Relaxed structures from a DFT study of N on Si's site at the Lomer edge dislocation in Si (Fd-3m)

They can include metastable forms and reference structures, such as a clean host or a free molecule. Learned potentials proposed many of the starting structures, and made any amorphous part.

The defect in the dipole's cell (NSi559, charge +1), relaxed in r2SCAN:
560
Lattice="19.118 -19.3038 -1.9265 19.1181 19.3038 1.9234 0 0 15.3992" pbc="T T T"
Si 19.198 -17.25 -0.002
Si 21.215 -15.866 -0.002
Si 17.39 -15.841 -0.002
Si 15.894 -11.676 0.002
Si 19.624 -11.74 -0.003
Si 23.467 -11.731 -0.003
Si 12.071 -11.633 -0.049
Si 14.008 -10.35 -0.034
Si 25.448 -10.365 -0.003
Si 17.783 -10.314 -0.001
Si 21.55 -10.343 -0.003
Si 8.274 -6.476 0
Si 12.113 -6.476 -0.001
Si 15.82 -6.318 0.001
Si 19.531 -6.192 -0.001
Si 23.399 -6.158 -0.002
Si 27.351 -6.026 -0.003
Si 31.273 -6.026 -0.003
Si 10.193 -5.24 -0.001
Si 6.491 -5.026 -0.001
Si 13.896 -5.026 -0.001
Si 17.574 -4.822 0
Si 21.395 -4.803 -0.002
Si 25.292 -4.728 -0.003
Si 33.332 -4.729 -0.003
Si 29.312 -4.56 -0.001
Si 9.002 -1.246 0
Si 11.385 -1.247 0.001
Si 5.408 -0.768 0
Si 14.978 -0.767 -0.001
Si 1.536 -0.712 0
Si 18.851 -0.712 -0.002
Si 22.729 -0.661 -0.006
Si 35.896 -0.661 -0.007
Si 26.681 -0.493 -0.037
Si 31.945 -0.493 -0.037
Si 29.312 3.988 1.802
Si 18.851 -18.593 1.924
Si 17.582 -14.485 1.923
Si 21.396 -14.495 1.923
Si 19.533 -13.105 1.923
Si 23.396 -13.133 1.923
Si 15.83 -12.991 1.924
Si 14.021 -9.054 1.902
Si 10.194 -9.026 1.919
Si 17.781 -8.983 1.924
Si 21.55 -8.951 1.922
Si 25.449 -8.928 1.922
Si 29.312 -8.921 1.922
Si 8.265 -7.759 1.919
Si 12.122 -7.759 1.919
Si 15.87 -7.654 1.913
Si 19.625 -7.559 1.923
Si 23.47 -7.562 1.922
Si 27.376 -7.475 1.922
Si 10.193 -3.998 1.926
Si 6.583 -3.727 1.925
Si 13.804 -3.727 1.925
Si 17.385 -3.468 1.926
Si 21.218 -3.43 1.921
Si 25.176 -3.312 1.909
Si 33.449 -3.312 1.909
Si 29.312 -3.087 1.917
Si 8.505 -2.482 1.925
Si 11.882 -2.482 1.925
Si 4.986 -2.103 1.925
Si 15.401 -2.102 1.924
Si 19.195 -2.057 1.925
Si 23.06 -2.011 1.92
Si 35.564 -2.011 1.919
Si 27.075 -1.85 1.905
Si 31.549 -1.85 1.905
Si 7.938 1.895 1.924
Si 12.449 1.895 1.924
Si 3.937 2.021 1.924
Si 16.45 2.021 1.923
Si 20.308 2.054 1.923
Si 24.104 2.103 1.924
Si 34.521 2.104 1.923
Si 27.618 2.491 1.925
Si 31.006 2.49 1.925
Si 10.193 3.112 1.924
Si 6.043 3.344 1.924
Si 14.343 3.343 1.924
Si 18.29 3.438 1.923
Si 22.116 3.462 1.924
Si 25.695 3.73 1.921
Si 32.929 3.73 1.92
Si 8.257 7.487 1.924
Si 12.131 7.486 1.924
Si 16.038 7.572 1.923
Si 19.882 7.564 1.922
Si 23.611 7.628 1.926
Si 27.434 7.671 1.875
Si 10.194 8.931 1.924
Si 14.057 8.939 1.923
Si 17.956 8.959 1.923
Si 21.723 8.99 1.924
Si 25.497 8.953 1.891
Si 29.312 9.001 1.911
Si 23.685 12.986 1.926
Si 16.108 13.145 1.924
Si 19.974 13.111 1.925
Si 18.11 14.501 1.924
Si 21.931 14.481 1.926
Si 19.201 -17.249 3.848
Si 21.217 -15.866 3.848
Si 17.393 -15.841 3.848
Si 15.894 -11.68 3.849
Si 19.63 -11.737 3.849
Si 23.47 -11.729 3.848
Si 12.113 -11.576 3.849
Si 25.449 -10.363 3.848
Si 14.037 -10.312 3.849
Si 17.783 -10.318 3.849
Si 21.553 -10.34 3.849
Si 8.274 -6.488 3.849
Si 12.113 -6.487 3.848
Si 15.805 -6.343 3.848
Si 19.53 -6.192 3.847
Si 23.402 -6.152 3.842
Si 27.352 -6.022 3.844
Si 31.273 -6.023 3.844
Si 10.193 -5.25 3.849
Si 6.494 -5.033 3.849
Si 13.893 -5.033 3.848
Si 17.562 -4.838 3.847
Si 21.394 -4.8 3.846
Si 25.296 -4.718 3.839
Si 33.328 -4.718 3.839
Si 29.312 -4.556 3.843
Si 9.002 -1.247 3.848
Si 11.384 -1.247 3.849
Si 5.411 -0.768 3.849
Si 14.975 -0.767 3.848
Si 1.541 -0.711 3.849
Si 18.846 -0.711 3.848
Si 22.721 -0.662 3.847
Si 35.903 -0.662 3.846
Si 26.665 -0.529 3.846
Si 31.959 -0.529 3.846
Si 7.545 0.543 3.849
Si 12.841 0.543 3.849
Si 3.605 0.667 3.849
Si 16.782 0.667 3.848
Si 20.655 0.711 3.848
Si 24.529 0.772 3.849
Si 34.096 0.773 3.848
Si 28.123 1.259 3.848
Si 30.501 1.258 3.849
Si 10.193 4.574 3.849
Si 6.17 4.742 3.849
Si 14.217 4.742 3.849
Si 18.11 4.809 3.848
Si 21.925 4.818 3.849
Si 25.604 5.027 3.847
Si 33.02 5.027 3.846
Si 29.312 5.218 3.791
Si 8.232 6.039 3.849
Si 12.155 6.039 3.849
Si 16.108 6.17 3.849
Si 19.973 6.198 3.849
Si 23.676 6.312 3.848
Si 27.401 6.456 3.838
Si 31.223 6.457 3.838
Si 25.484 10.249 3.826
Si 21.725 10.321 3.849
Si 14.057 10.375 3.848
Si 17.955 10.351 3.848
Si 16.036 11.741 3.848
Si 19.88 11.744 3.849
Si 23.636 11.65 3.837
Si 12.13 11.828 3.849
Si 18.287 15.874 3.847
Si 20.31 17.247 3.85
Si 22.12 15.835 3.852
Si 18.852 -18.595 5.772
Si 17.582 -14.485 5.773
Si 21.396 -14.495 5.773
Si 19.533 -13.105 5.773
Si 23.396 -13.133 5.772
Si 15.83 -12.992 5.773
Si 14.022 -9.053 5.795
Si 10.194 -9.026 5.779
Si 17.782 -8.982 5.772
Si 21.554 -8.946 5.773
Si 25.45 -8.925 5.772
Si 29.312 -8.917 5.772
Si 8.265 -7.759 5.779
Si 12.122 -7.758 5.778
Si 15.871 -7.652 5.784
Si 19.627 -7.557 5.772
Si 23.475 -7.553 5.773
Si 27.376 -7.47 5.772
Si 10.193 -3.998 5.771
Si 6.584 -3.728 5.772
Si 13.803 -3.728 5.771
Si 17.383 -3.469 5.768
Si 21.215 -3.432 5.772
Si 25.166 -3.329 5.772
Si 33.459 -3.329 5.772
Si 29.312 -3.098 5.772
Si 8.505 -2.482 5.772
Si 11.882 -2.483 5.772
Si 4.987 -2.103 5.773
Si 15.399 -2.103 5.772
Si 19.192 -2.059 5.77
Si 23.056 -2.015 5.772
Si 35.568 -2.014 5.771
Si 27.062 -1.882 5.772
Si 31.563 -1.882 5.772
Si 7.939 1.895 5.774
Si 12.448 1.894 5.773
Si 3.939 2.021 5.774
Si 16.448 2.021 5.773
Si 20.304 2.054 5.773
Si 24.101 2.104 5.773
Si 34.524 2.104 5.771
Si 27.622 2.491 5.772
Si 31.002 2.49 5.773
Si 10.193 3.112 5.774
Si 6.044 3.344 5.774
Si 14.342 3.343 5.774
Si 18.288 3.438 5.773
Si 22.113 3.462 5.773
Si 25.696 3.727 5.772
Si 32.928 3.727 5.772
Si 29.312 3.998 5.772
Si 8.257 7.488 5.774
Si 12.13 7.488 5.774
Si 16.036 7.574 5.774
Si 19.876 7.566 5.774
Si 23.611 7.623 5.773
Si 27.393 7.728 5.773
Si 10.194 8.933 5.774
Si 14.056 8.941 5.774
Si 17.952 8.962 5.775
Si 21.722 8.986 5.773
Si 25.468 8.991 5.773
Si 29.312 9.005 5.772
Si 23.7 12.961 5.772
Si 19.975 13.111 5.772
Si 16.105 13.152 5.769
Si 18.111 14.504 5.772
Si 21.943 14.465 5.772
Si 19.199 -17.252 7.697
Si 21.215 -15.867 7.697
Si 17.391 -15.842 7.697
Si 15.895 -11.676 7.695
Si 19.626 -11.739 7.698
Si 23.468 -11.73 7.697
Si 12.072 -11.633 7.746
Si 25.448 -10.363 7.697
Si 14.008 -10.35 7.73
Si 17.783 -10.314 7.697
Si 21.551 -10.341 7.697
Si 8.274 -6.475 7.699
Si 12.113 -6.475 7.698
Si 15.821 -6.317 7.696
Si 19.532 -6.19 7.697
Si 23.404 -6.15 7.702
Si 27.352 -6.022 7.7
Si 31.272 -6.022 7.7
Si 10.193 -5.24 7.698
Si 6.491 -5.026 7.699
Si 13.897 -5.026 7.698
Si 17.575 -4.82 7.696
Si 21.397 -4.799 7.698
Si 25.297 -4.716 7.705
Si 33.327 -4.717 7.705
Si 29.312 -4.555 7.701
Si 9.002 -1.248 7.697
Si 11.384 -1.248 7.697
Si 5.411 -0.769 7.698
Si 14.975 -0.768 7.697
Si 1.543 -0.714 7.698
Si 18.845 -0.714 7.696
Si 22.721 -0.663 7.698
Si 35.903 -0.662 7.697
Si 26.665 -0.53 7.698
Si 31.96 -0.53 7.698
Si 7.546 0.543 7.698
Si 12.84 0.543 7.698
Si 3.605 0.666 7.698
Si 16.782 0.667 7.697
Si 20.653 0.709 7.696
Si 24.528 0.771 7.696
Si 34.097 0.772 7.695
Si 28.123 1.258 7.695
Si 30.501 1.258 7.696
Si 10.193 4.574 7.699
Si 6.17 4.742 7.699
Si 14.217 4.741 7.699
Si 18.11 4.808 7.699
Si 21.925 4.817 7.698
Si 25.604 5.027 7.698
Si 33.02 5.027 7.697
Si 8.232 6.039 7.699
Si 12.155 6.038 7.699
Si 16.108 6.17 7.699
Si 19.973 6.198 7.698
Si 23.676 6.312 7.698
Si 27.401 6.456 7.707
Si 31.223 6.456 7.706
Si 21.723 10.323 7.697
Si 25.483 10.25 7.719
Si 14.056 10.379 7.699
Si 17.951 10.357 7.699
Si 19.878 11.746 7.698
Si 23.635 11.651 7.708
Si 12.129 11.833 7.699
Si 16.031 11.75 7.699
Si 22.122 15.834 7.694
Si 18.29 15.872 7.698
Si 20.313 17.245 7.695
Si 29.312 5.218 7.753
Si 18.84 -18.594 9.623
Si 17.575 -14.488 9.624
Si 21.391 -14.497 9.623
Si 19.53 -13.107 9.624
Si 23.394 -13.134 9.622
Si 15.842 -12.977 9.621
Si 10.194 -9.011 9.627
Si 14.043 -9.017 9.621
Si 17.785 -8.979 9.621
Si 21.553 -8.95 9.622
Si 25.45 -8.928 9.622
Si 29.312 -8.92 9.622
Si 8.262 -7.748 9.625
Si 12.125 -7.747 9.624
Si 15.889 -7.629 9.62
Si 19.629 -7.557 9.622
Si 23.472 -7.561 9.622
Si 27.376 -7.475 9.622
Si 10.193 -3.993 9.623
Si 6.583 -3.723 9.624
Si 13.805 -3.723 9.623
Si 17.387 -3.463 9.623
Si 21.219 -3.43 9.624
Si 25.176 -3.312 9.635
Si 33.449 -3.312 9.635
Si 29.312 -3.087 9.627
Si 8.505 -2.478 9.623
Si 11.882 -2.479 9.624
Si 4.985 -2.1 9.624
Si 15.402 -2.099 9.623
Si 19.197 -2.054 9.623
Si 23.06 -2.011 9.625
Si 35.564 -2.011 9.624
Si 27.075 -1.85 9.639
Si 31.549 -1.85 9.639
Si 7.938 1.894 9.623
Si 12.449 1.894 9.623
Si 3.937 2.02 9.624
Si 16.45 2.02 9.623
Si 20.307 2.052 9.622
Si 24.104 2.102 9.621
Si 34.521 2.103 9.62
Si 27.618 2.49 9.618
Si 31.006 2.489 9.62
Si 10.193 3.111 9.624
Si 6.043 3.343 9.623
Si 14.343 3.342 9.623
Si 18.29 3.437 9.623
Si 22.115 3.46 9.622
Si 25.695 3.73 9.624
Si 32.929 3.73 9.623
Si 8.257 7.488 9.623
Si 12.131 7.488 9.623
Si 16.037 7.573 9.624
Si 19.881 7.565 9.624
Si 23.611 7.628 9.619
Si 10.194 8.933 9.623
Si 14.057 8.94 9.623
Si 17.954 8.961 9.623
Si 21.722 8.99 9.621
Si 29.312 9.001 9.634
Si 23.684 12.987 9.62
Si 19.972 13.113 9.623
Si 16.103 13.153 9.628
Si 18.109 14.504 9.624
Si 21.93 14.483 9.621
Si 29.312 3.987 9.742
Si 27.435 7.671 9.67
Si 25.497 8.953 9.655
Si 19.148 -17.246 11.548
Si 21.186 -15.866 11.547
Si 17.322 -15.837 11.548
Si 15.903 -11.671 11.548
Si 19.631 -11.738 11.547
Si 23.47 -11.731 11.547
Si 12.132 -11.55 11.548
Si 25.45 -10.364 11.547
Si 10.194 -10.294 11.548
Si 14.057 -10.291 11.548
Si 17.791 -10.311 11.548
Si 21.554 -10.342 11.547
Si 8.273 -6.472 11.549
Si 12.114 -6.471 11.548
Si 15.82 -6.318 11.548
Si 19.531 -6.192 11.547
Si 23.399 -6.158 11.547
Si 27.351 -6.026 11.547
Si 31.273 -6.026 11.547
Si 10.193 -5.238 11.549
Si 6.49 -5.024 11.549
Si 13.897 -5.024 11.548
Si 17.574 -4.821 11.547
Si 21.395 -4.802 11.547
Si 25.292 -4.728 11.547
Si 33.332 -4.729 11.547
Si 29.312 -4.56 11.546
Si 9.002 -1.245 11.549
Si 11.385 -1.245 11.549
Si 5.407 -0.767 11.55
Si 14.979 -0.766 11.549
Si 18.852 -0.71 11.55
Si 7.543 0.544 11.549
Si 12.843 0.544 11.548
Si 3.599 0.667 11.549
Si 16.788 0.667 11.548
Si 20.665 0.71 11.547
Si 24.541 0.771 11.545
Si 34.084 0.772 11.544
Si 10.193 4.574 11.548
Si 6.168 4.741 11.548
Si 14.219 4.741 11.549
Si 18.114 4.807 11.549
Si 21.931 4.814 11.549
Si 25.585 5.043 11.539
Si 33.038 5.043 11.539
Si 8.231 6.038 11.549
Si 12.156 6.038 11.549
Si 16.11 6.169 11.549
Si 19.976 6.196 11.55
Si 23.663 6.327 11.545
Si 21.72 10.325 11.546
Si 25.462 10.287 11.545
Si 14.056 10.376 11.548
Si 17.952 10.352 11.548
Si 16.034 11.742 11.548
Si 19.875 11.746 11.547
Si 23.616 11.675 11.544
Si 12.129 11.829 11.548
Si 22.118 15.84 11.548
Si 18.287 15.874 11.55
Si 20.308 17.25 11.548
Si 1.535 -0.71 11.551
Si 22.729 -0.661 11.552
Si 35.895 -0.661 11.55
Si 26.681 -0.493 11.581
Si 31.945 -0.493 11.581
Si 28.132 1.328 11.577
Si 30.493 1.327 11.579
Si 27.442 6.382 11.626
Si 31.181 6.382 11.626
Si 29.312 5.028 11.853
Si 18.841 -18.595 13.474
Si 17.574 -14.488 13.471
Si 21.391 -14.497 13.471
Si 19.529 -13.108 13.47
Si 23.394 -13.134 13.471
Si 15.842 -12.976 13.475
Si 10.194 -9.011 13.47
Si 14.043 -9.017 13.475
Si 17.785 -8.98 13.474
Si 21.553 -8.95 13.472
Si 25.45 -8.928 13.472
Si 29.312 -8.921 13.472
Si 8.262 -7.748 13.472
Si 12.125 -7.747 13.472
Si 15.889 -7.629 13.476
Si 19.629 -7.558 13.473
Si 23.472 -7.561 13.472
Si 27.376 -7.475 13.472
Si 10.193 -3.994 13.474
Si 6.583 -3.724 13.474
Si 13.804 -3.724 13.474
Si 17.386 -3.465 13.473
Si 21.215 -3.434 13.472
Si 25.164 -3.33 13.472
Si 33.461 -3.331 13.472
Si 29.313 -3.101 13.472
Si 8.505 -2.478 13.473
Si 11.882 -2.479 13.474
Si 4.985 -2.101 13.475
Si 15.401 -2.1 13.473
Si 19.196 -2.057 13.473
Si 23.057 -2.017 13.473
Si 35.567 -2.017 13.472
Si 27.064 -1.883 13.472
Si 31.561 -1.884 13.472
Si 7.932 1.895 13.474
Si 12.455 1.895 13.474
Si 3.917 2.022 13.474
Si 16.471 2.022 13.473
Si 20.358 2.058 13.473
Si 24.21 2.107 13.472
Si 34.415 2.108 13.471
Si 27.836 2.722 13.471
Si 30.787 2.722 13.472
Si 10.193 3.113 13.473
Si 6.032 3.344 13.473
Si 14.354 3.343 13.474
Si 18.319 3.438 13.473
Si 22.184 3.466 13.473
Si 25.783 3.784 13.472
Si 32.841 3.782 13.472
N 29.312 3.935 13.472
Si 8.257 7.487 13.473
Si 12.13 7.487 13.473
Si 16.035 7.572 13.473
Si 19.875 7.565 13.473
Si 23.602 7.633 13.472
Si 27.373 7.754 13.472
Si 10.194 8.932 13.473
Si 14.055 8.939 13.473
Si 17.951 8.961 13.473
Si 21.714 8.993 13.472
Si 25.449 9.013 13.472
Si 23.685 12.986 13.472
Si 16.107 13.145 13.473
Si 19.974 13.111 13.473
Si 18.11 14.502 13.473
Si 21.931 14.482 13.473
Si 29.312 5.027 15.089
Si 27.443 6.382 15.318
Si 31.18 6.382 15.317
Si 7.543 0.543 15.399
Si 12.843 0.543 15.399
Si 3.599 0.666 15.4
Si 16.788 0.667 15.398
Si 20.664 0.709 15.399
Si 24.541 0.772 15.4
Si 34.084 0.772 15.398
Si 28.132 1.328 15.365
Si 30.493 1.328 15.366
Si 10.193 4.574 15.398
Si 6.167 4.742 15.398
Si 14.22 4.741 15.398
Si 18.114 4.807 15.397
Si 21.932 4.815 15.396
Si 25.586 5.043 15.405
Si 33.038 5.043 15.404
Si 8.231 6.038 15.398
Si 12.156 6.038 15.398
Si 16.111 6.169 15.397
Si 19.977 6.196 15.396
Si 23.663 6.328 15.399
Si 21.72 10.324 15.399
Si 25.462 10.287 15.4
Si 14.056 10.375 15.398
Si 17.952 10.352 15.398
Si 16.034 11.742 15.398
Si 19.875 11.746 15.398
Si 23.616 11.675 15.4
Si 12.129 11.828 15.398
Si 22.119 15.838 15.399
Si 18.29 15.87 15.398
Si 20.309 17.247 15.398
